Relaxed structures from a DFT study of gaseous Ru(C2Me2)(CO)3; name: (2-butyne)tricarbonylruthenium

They can include metastable forms and fragments. An ion may have rearranged or come apart. Learned potentials proposed many of the starting structures.

The neutral form of Ru(C2Me2)(CO)3 (7 C, 6 H, 3 O and 1 Ru atoms, singlet), relaxed in ωB97X-D3(BJ):
17
pbc="F F F"
Ru 0.632 0.855 0.514
C 0.612 -2.247 -0.728
C 0.172 -0.887 -0.318
C -0.877 -0.078 -0.376
C -2.272 -0.022 -0.885
H -0.032 -2.67 -1.517
H 1.656 -2.246 -1.074
H 0.564 -2.917 0.147
H -2.966 -0.193 -0.046
H -2.51 0.968 -1.301
H -2.466 -0.792 -1.649
C 0.167 2.729 0.332
O -0.136 3.814 0.142
C 2.574 0.853 0.49
O 3.711 0.812 0.397
C 0.621 1.006 2.363
O 0.551 1.015 3.508

The cation of Ru(C2Me2)(CO)3 (7 C, 6 H, 3 O and 1 Ru atoms, charge +1, doublet), relaxed in ωB97X-D3(BJ):
17
pbc="F F F"
Ru 0.31 1.134 0.209
C 1.523 -1.867 0.419
C 0.281 -1.192 0.007
C -0.827 -0.82 -0.378
C -2.197 -0.614 -0.876
H 1.399 -2.952 0.28
H 2.378 -1.537 -0.19
H 1.747 -1.678 1.48
H -2.637 -1.594 -1.117
H -2.829 -0.13 -0.116
H -2.202 0 -1.789
C 0.81 2.975 0.549
O 1.101 4.049 0.75
C 0.989 1.238 -1.664
O 1.364 1.27 -2.726
C -0.399 0.929 2.061
O -0.81 0.787 3.1

The anion of Ru(C2Me2)(CO)3 (7 C, 6 H, 3 O and 1 Ru atoms, charge -1, doublet), relaxed in ωB97X-D3(BJ):
17
pbc="F F F"
Ru 0.675 0.916 0.53
C 0.619 -2.254 -0.739
C 0.152 -0.894 -0.351
C -0.876 -0.101 -0.409
C -2.279 -0.021 -0.903
H -0.151 -2.826 -1.293
H 1.522 -2.191 -1.369
H 0.901 -2.836 0.155
H -2.975 0.15 -0.064
H -2.403 0.833 -1.59
H -2.597 -0.941 -1.432
C 0.233 2.758 0.343
O -0.05 3.878 0.227
C 2.578 0.94 0.481
O 3.739 0.938 0.452
C 0.473 0.801 2.399
O 0.439 0.849 3.563

The neutral form of Ru(C2Me2)(CO)2 (6 C, 6 H, 2 O and 1 Ru atoms, singlet), relaxed in ωB97X-D3(BJ):
15
pbc="F F F"
Ru 0.022 1.349 -0.682
C -0.578 -0.773 1.649
C -0.058 -0.305 0.342
C 0.552 -0.602 -0.78
C 1.172 -1.744 -1.511
H -0.296 -1.82 1.847
H -0.197 -0.138 2.463
H -1.676 -0.695 1.662
H 1.902 -1.41 -2.262
H 0.387 -2.307 -2.041
H 1.672 -2.441 -0.818
C 0.56 2.76 0.408
O 0.95 3.522 1.175
C -1.658 2.129 -0.729
O -2.755 2.475 -0.722

The cation of Ru(C2Me2)(CO)2 (6 C, 6 H, 2 O and 1 Ru atoms, charge +1, doublet), relaxed in ωB97X-D3(BJ):
15
pbc="F F F"
Ru 0.516 0.964 -0.174
C -2.114 -1.302 0.295
C -0.664 -1.084 0.197
C 0.563 -1.175 0.156
C 2.013 -1.017 0.068
H -2.297 -2.372 0.471
H -2.54 -0.731 1.133
H -2.619 -1.006 -0.635
H 2.528 -1.276 1.004
H 2.316 0.083 -0.12
H 2.45 -1.56 -0.783
C 1.347 2.671 -0.468
O 1.845 3.672 -0.638
C -1.161 1.822 -0.236
O -2.183 2.311 -0.268

The anion of Ru(C2Me2)(CO)2 (6 C, 6 H, 2 O and 1 Ru atoms, charge -1, doublet), relaxed in ωB97X-D3(BJ):
15
pbc="F F F"
Ru -0.113 1.513 -0.276
C 0.404 -1.028 1.968
C 0.239 -0.231 0.713
C 0.226 -0.469 -0.59
C 0.37 -1.66 -1.484
H 0.482 -2.118 1.778
H 1.311 -0.714 2.511
H -0.443 -0.862 2.656
H 1.263 -1.559 -2.125
H -0.492 -1.746 -2.168
H 0.46 -2.612 -0.923
C -0.683 2.831 0.944
O -1.135 3.583 1.713
C -0.709 2.318 -1.872
O -1.18 2.755 -2.846
